Relaxed structures: PtTa2Se6

In PtTa2Se6, a fraction x of the Se atoms was replaced by Te. Every composition used one cell of 9 atoms with 6 of these sites, and the atoms and the lattice relaxed.

PtTa2Se6 (C2/m), relaxed in rVV10:
{"group": "C2/m", "cell": {"a": 12.707, "b": 3.425, "c": 10.656, "beta": 116.51}, "sites": [["Pt", "2a", 0, 0, 0], ["Se", "4i", 0.0062, 0, 0.2387], ["Se", "4i", 0.1583, 0.5, 0.5396], ["Se", "4i", 0.2201, 0, 0.1271], ["Ta", "4i", 0.18, 0.5, 0.2898]]}

PtTa2Te2Se4 (C2/m), relaxed in rVV10:
{"group": "C2/m", "cell": {"a": 13.279, "b": 3.477, "c": 10.616, "beta": 114.84}, "sites": [["Pt", "2a", 0, 0, 0], ["Se", "4i", 0.1693, 0.5, 0.5499], ["Se", "4i", 0.2077, 0, 0.1223], ["Ta", "4i", 0.1775, 0.5, 0.291], ["Te", "4i", 0.0048, 0, 0.7507]]}

PtTa2Te3Se3 (Cm), relaxed in rVV10:
{"group": "Cm", "cell": {"a": 13.397, "b": 3.512, "c": 11.185, "beta": 118.32}, "sites": [["Pt", "2a", 0.4925, 0.5, 0.999], ["Se", "2a", 0.1787, 0.5, 0.5352], ["Se", "2a", 0.2064, 0, 0.1266], ["Se", "2a", 0.4914, 0.5, 0.7725], ["Ta", "2a", 0.1797, 0.5, 0.2861], ["Ta", "2a", 0.3264, 0, 0.7103], ["Te", "2a", 0.2667, 0.5, 0.8683], ["Te", "2a", 0.3611, 0, 0.4625], ["Te", "2a", 0.4972, 0.5, 0.2395]]}

PtTa2Te5Se (Cm), relaxed in rVV10:
{"group": "Cm", "cell": {"a": 13.746, "b": 3.602, "c": 11.374, "beta": 117.56}, "sites": [["Pt", "2a", 0.495, 0.5, 0.0019], ["Se", "2a", 0.1759, 0.5, 0.5383], ["Ta", "2a", 0.1766, 0.5, 0.2923], ["Ta", "2a", 0.3171, 0, 0.7043], ["Te", "2a", 0.0006, 0, 0.2414], ["Te", "2a", 0.214, 0, 0.1239], ["Te", "2a", 0.2757, 0.5, 0.87], ["Te", "2a", 0.3496, 0, 0.4606], ["Te", "2a", 0.4956, 0.5, 0.7673]]}

PtTa2Te6 (C2/m), relaxed in rVV10:
{"group": "C2/m", "cell": {"a": 13.772, "b": 3.643, "c": 11.47, "beta": 117.01}, "sites": [["Pt", "2a", 0, 0, 0], ["Ta", "4i", 0.1747, 0.5, 0.2863], ["Te", "4i", 0.0003, 0, 0.2341], ["Te", "4i", 0.1602, 0.5, 0.5399], ["Te", "4i", 0.2175, 0, 0.1243]]}
